Relaxed surfaces of Sb3Te2Se2 (C2/m)

Miller indices refer to the conventional cell with roughly a = 14.1 Å, b = 4.3 Å, c = 7.5 Å, beta = 95.8°. A slab's termination, or an adsorbate's site, needn't be the most stable one. Unless it was free, the lattice is the bulk crystal's, which may come from another functional.

A (11-2) slab (36 Sb, 24 Se and 24 Te atoms), relaxed in r2SCAN+rVV10:
84
Lattice="11.1456 0 0 4.0166 14.0538 0 0 0 30.6575" pbc="T T F"
Sb 3.767 12.774 7.242
Sb 6.014 11 7.474
Se 2.419 1.799 7.666
Se 4.467 8.879 7.769
Te 9.21 12.861 7.994
Sb 4.802 3.994 8.06
Te 7.211 5.64 8.138
Te 11.414 9.401 8.355
Te 9.583 2.041 8.881
Sb 12 3.398 9.131
Sb 13.803 10.656 9.069
Se 3.292 5.596 9.449
Se 5.224 12.577 9.426
Sb 3.576 0.468 9.607
Sb 5.451 7.488 9.941
Se 5.579 2.399 10.004
Sb 10.047 11.177 10.159
Se 7.612 9.174 10.305
Sb 8.187 4.121 10.365
Te 12.414 12.849 10.735
Te 10.378 5.989 10.768
Te 1.611 2.361 11.681
Te 3.727 9.13 11.917
Sb 3.893 4.193 11.962
Sb 5.868 10.988 12.088
Se 6.413 5.909 12.27
Se 8.441 12.956 12.273
Sb 8.454 7.755 12.439
Sb 6.422 0.642 12.662
Se 10.705 9.637 13.038
Se 8.705 2.637 13.175
Sb 13.153 11.476 13.156
Sb 11.05 4.556 13.297
Te 2.283 6.27 13.509
Te 4.329 13.223 13.466
Te 4.78 2.539 14.338
Te 6.813 9.623 14.401
Sb 9.185 11.335 14.468
Sb 7.064 4.364 14.636
Se 11.53 13.324 14.692
Se 9.505 6.216 14.91
Sb 9.689 1.132 15.235
Sb 11.628 8.033 15.422
Se 11.813 2.949 15.747
Sb 3.108 4.801 16.021
Se 13.804 9.895 15.965
Sb 5.004 11.884 16.19
Te 5.392 6.626 16.319
Te 7.376 13.596 16.256
Te 7.889 2.895 17.149
Te 9.859 9.996 17.191
Sb 10.267 4.609 17.36
Se 12.613 6.529 17.482
Sb 12.181 11.743 17.501
Se 14.629 13.582 17.619
Sb 3.75 8.523 17.995
Sb 1.718 1.41 18.218
Se 3.759 3.256 18.388
Se 5.748 10.263 18.384
Sb 8.32 12.231 18.57
Te 6.445 0.035 18.74
Sb 6.279 4.972 18.695
Te 8.561 6.804 18.977
Te 10.939 3.176 19.89
Te 12.921 10.37 19.923
Sb 1.985 5.044 20.292
Se 6.577 14.045 20.352
Sb 4.142 12.042 20.498
Sb 4.721 1.677 20.716
Se 4.593 6.766 20.653
Sb 6.595 8.697 21.05
Se 6.88 3.569 21.209
Se 8.965 10.642 21.231
Sb 9.318 5.767 21.527
Sb 11.531 12.563 21.588
Te 11.734 7.124 21.777
Te 13.92 13.818 22.303
Te 2.961 3.525 22.519
Sb 5.37 5.171 22.598
Te 4.978 10.358 22.664
Se 5.705 0.286 22.889
Se 7.753 7.366 22.991
Sb 8.175 12.219 23.183
Sb 10.422 10.445 23.415

A (31-2) slab (15 Sb, 10 Se and 10 Te atoms), relaxed in r2SCAN+rVV10:
35
Lattice="9.4488 0 0 3.2837 9.2853 0 0 0 26.0626" pbc="T T F"
Te 3.601 0.6 7.141
Sb 9.592 8.988 7.603
Se 3.416 8.104 8.041
Sb 6.002 7.319 8.05
Se 8.908 6.632 8.381
Sb 2.514 5.606 8.884
Te 5.025 4.404 9.213
Te 10.395 2.745 9.541
Sb 3.682 1.838 9.909
Se 6.589 0.733 10.165
Sb 0.083 0.033 10.566
Se 6.001 8.436 10.833
Sb 8.903 7.491 11.143
Te 11.657 6.526 11.585
Te 7.607 4.734 12.046
Sb 10.307 3.708 12.523
Se 3.831 2.691 12.739
Sb 6.602 1.973 13.031
Se 9.373 1.254 13.324
Sb 2.897 0.237 13.539
Te 8.88 8.497 14.017
Te 4.83 6.704 14.478
Sb 7.584 5.739 14.919
Se 10.486 4.795 15.23
Sb 3.672 3.913 15.496
Se 6.615 3.212 15.898
Sb 9.522 2.107 16.154
Te 2.808 1.2 16.522
Te 11.462 8.827 16.85
Sb 4.524 7.624 17.178
Se 7.579 6.599 17.682
Se 3.623 5.127 18.022
Sb 10.485 5.912 18.012
Sb 6.895 4.243 18.46
Te 9.603 3.346 18.922

A (310) slab (12 Sb, 8 Se and 8 Te atoms), relaxed in r2SCAN+rVV10 with the first 11 atoms held:
28
Lattice="7.2448 0 0 0.6141 9.4288 0 0 0 26.3778" pbc="T T F"
Sb 0.614 6.576 10.958
Se 1.496 9.301 11.339
Sb 2.09 2.677 11.647
Te 3.266 5.359 12.068
Te 4.593 1.217 12.979
Sb 5.768 3.898 13.399
Se 6.977 6.703 13.707
Sb 0 0 14.088
Se 0.882 2.726 14.468
Sb 2.09 5.53 14.777
Te 3.266 8.212 15.197
Sb 6.53 6.868 7.399
Se 6.977 0.973 7.529
Sb 0.386 4.103 7.84
Sb 2.172 0.22 7.948
Se 1.701 6.458 8.229
Te 3.327 2.531 8.943
Te 5.271 7.641 9.816
Sb 5.907 0.958 10.065
Se 6.951 3.823 10.363
Te 4.539 4.048 15.955
Se 6.267 0.117 16.628
Sb 5.907 6.591 16.674
Sb 0.168 2.48 17.171
Se 0.916 5.491 17.452
Sb 2.317 8.287 17.894
Te 2.595 1.573 18.184
Te 4.578 6.97 19.091

A (403) slab (18 Sb, 12 Se and 12 Te atoms), relaxed in r2SCAN+rVV10:
42
Lattice="4.2349 0 0 -2.1175 26.527 0 0 0 25.1995" pbc="T T F"
Te 2.118 18.879 7.547
Se 2.118 23.127 7.507
Sb 0 20.9 7.748
Sb 0 24.9 7.809
Se 0 0.493 8.295
Sb 2.118 2.562 8.425
Te 0 4.757 8.521
Te 0 8.776 8.936
Sb 2.118 10.707 9.084
Se 0 12.94 9.818
Sb 2.117 14.617 9.888
Se 0 16.839 10.4
Sb 2.117 18.802 10.558
Te 0 21.014 10.597
Te 0 24.671 10.745
Se 2.117 2.379 11.043
Sb 0 0.163 11.076
Sb 0 4.556 11.338
Se 2.118 6.371 11.694
Sb 0 8.618 12.035
Te 2.118 10.657 12.243
Te 2.117 14.462 12.957
Sb 0 16.501 13.164
Se 2.117 18.748 13.506
Sb 0 20.563 13.861
Sb 0 24.955 14.123
Se 2.117 22.74 14.156
Te 0 0.448 14.455
Te 0 4.105 14.602
Sb 2.118 6.317 14.641
Se 0 8.28 14.799
Sb 2.117 10.502 15.311
Se 0 12.179 15.381
Sb 2.117 14.412 16.116
Te 0 16.342 16.264
Te 0 20.362 16.678
Sb 2.117 22.557 16.774
Se 0 24.625 16.905
Sb 0 0.219 17.391
Sb 0 4.219 17.451
Se 2.117 1.991 17.693
Te 2.117 6.24 17.653

A (401) slab (18 Sb, 12 Se and 12 Te atoms), relaxed in r2SCAN+rVV10:
42
Lattice="4.2349 0 0 -2.1175 16.6335 0 0 0 31.9081" pbc="T T F"
Se 0 0.982 7.594
Sb 2.117 12.456 7.915
Te 2.117 8.029 8.089
Te 0 14.392 8.164
Sb 2.117 2.467 8.298
Sb 0 9.818 9.002
Se 0 4.669 9.63
Se 2.117 11.608 10.431
Sb 2.117 6.467 10.651
Te 2.117 1.293 10.934
Sb 0 13.359 11.423
Sb 0 3.181 11.882
Te 0 8.276 11.867
Se 2.117 14.737 12.717
Se 2.117 4.865 13.287
Te 0 11.523 13.847
Sb 0 16.594 14.079
Sb 0 6.505 14.203
Te 0 1.786 14.859
Sb 2.117 13.151 15.091
Se 2.117 8.114 15.591
Se 0 15.098 16.317
Sb 0 10.061 16.817
Te 0 4.792 17.049
Sb 0 0.073 17.705
Sb 2.117 6.618 17.829
Te 2.117 11.689 18.061
Se 2.117 1.713 18.621
Se 0 8.475 19.191
Sb 0 3.398 20.027
Te 2.117 14.936 20.041
Sb 2.117 9.853 20.485
Te 2.117 5.286 20.974
Sb 2.117 0.111 21.257
Se 0 11.604 21.477
Se 0 1.909 22.278
Sb 2.117 13.394 22.906
Sb 2.117 4.111 23.61
Te 2.117 8.82 23.744
Te 0 15.183 23.819
Sb 0 10.756 23.994
Se 0 5.596 24.314

A (203) slab (15 Sb, 10 Se and 10 Te atoms), relaxed in r2SCAN+rVV10:
35
Lattice="4.2349 0 0 -2.1175 22.7932 0 0 0 24.8868" pbc="T T F"
Te 2.118 22.763 7.057
Sb 0.001 20.749 7.507
Sb 0.001 12.04 7.952
Se 2.118 18.544 7.953
Sb 0.001 15.984 8.18
Se 2.118 14.345 8.591
Te 2.118 10.379 8.915
Te 2.118 6.448 9.436
Se 2.118 2.219 9.777
Sb 0.001 4.453 9.845
Sb 0.001 0.428 10.016
Se 0.001 21.054 10.127
Sb 2.118 18.853 10.475
Te 0 16.751 10.904
Te 0 12.919 11.719
Sb 2.118 10.966 11.878
Sb 2.117 6.635 12.443
Se 0 8.625 12.382
Se 0 4.645 12.505
Sb 2.117 2.304 13.009
Te 0 0.351 13.168
Te 2.117 19.312 13.982
Sb 0 17.21 14.412
Se 2.117 15.009 14.76
Sb -0.001 12.841 14.871
Sb -0.001 8.817 15.041
Se 2.117 11.051 15.11
Te 2.117 6.821 15.451
Te 2.117 2.891 15.972
Se -0.001 21.718 16.296
Sb 2.116 20.079 16.707
Sb -0.001 1.23 16.935
Se 0 17.519 16.934
Sb 2.117 15.314 17.38
Te -0.001 13.3 17.83

A (203) slab (24 Sb, 16 Se and 16 Te atoms), relaxed in r2SCAN+rVV10:
56
Lattice="4.2349 0 0 -2.1175 22.7932 0 0 0 31.5309" pbc="T T F"
Te 0.004 0.091 7.278
Sb 0.006 20.788 7.613
Se 2.12 18.67 7.957
Sb 0.007 12.272 8.051
Sb 0.013 16.214 8.226
Se 2.126 14.557 8.617
Te 2.126 10.514 8.884
Te 2.124 6.501 9.262
Sb 0.006 4.545 9.64
Sb 0.003 0.393 10.187
Se 2.123 2.278 10.18
Se 0.006 21.114 10.272
Sb 2.124 18.937 10.584
Te 0.008 16.859 11.001
Te 0.003 13.016 11.577
Sb 2.123 11.003 11.816
Se 0.002 8.796 12.221
Se 0.007 4.841 12.343
Sb 2.123 6.875 12.287
Sb 2.12 2.677 12.963
Te 0.006 0.65 13.354
Te 2.116 19.575 13.821
Sb 0.003 17.616 14.355
Se 2.119 15.241 14.532
Sb -0.001 13.143 14.558
Se 2.126 11.304 14.965
Sb -0.003 9.151 15.054
Te 2.125 7.078 15.379
Te 2.11 3.303 16.152
Sb 0.003 1.231 16.477
Se -0.008 21.87 16.566
Se -0.001 17.933 16.999
Sb 2.119 20.032 16.973
Sb 2.114 15.558 17.175
Te 0.002 13.6 17.71
Te -0.006 9.731 18.177
Sb 2.115 7.704 18.568
Sb 2.112 3.507 19.244
Se -0.007 5.541 19.188
Se -0.002 1.586 19.31
Sb -0.006 22.172 19.715
Te 2.114 20.159 19.954
Te 2.11 16.316 20.53
Sb -0.007 14.238 20.947
Sb -0.003 9.988 21.344
Se 2.112 12.061 21.259
Se 2.112 8.103 21.351
Sb -0.006 5.837 21.891
Te 2.11 3.88 22.269
Te -0.008 22.661 22.647
Se -0.009 18.617 22.914
Sb 2.104 16.961 23.305
Sb 2.11 20.903 23.48
Se -0.002 14.505 23.574
Sb 2.111 12.387 23.918
Te -0.004 10.29 24.253

A (110) slab (12 Sb, 8 Se and 8 Te atoms), relaxed in r2SCAN+rVV10:
28
Lattice="7.2448 0 0 0.6141 7.2824 0 0 0 29.4655" pbc="T T F"
Se 6.839 5.18 7.25
Sb 1.759 3.71 7.669
Te 4.648 1.544 8.169
Sb 7.078 0.097 8.568
Te 3.275 5.666 8.945
Sb 5.639 3.792 9.609
Se 0.98 2.56 10.007
Se 7.03 6.392 11.013
Sb 1.973 4.736 11.732
Te 4.488 2.83 12.23
Sb 7.298 1.282 12.695
Te 3.207 6.995 13.288
Sb 5.748 4.976 13.67
Se 0.845 3.523 14.255
Se 6.4 0.171 15.21
Sb 2.111 6 15.795
Te 4.652 3.981 16.178
Sb 7.192 2.412 16.771
Te 2.757 0.864 17.236
Sb 5.886 6.24 17.733
Se 0.829 4.584 18.452
Se 6.265 1.134 19.459
Sb 2.22 7.184 19.857
Te 4.584 5.31 20.52
Sb 7.412 3.597 20.898
Te 2.596 2.15 21.297
Sb 6.1 7.267 21.797
Se 1.02 5.797 22.216
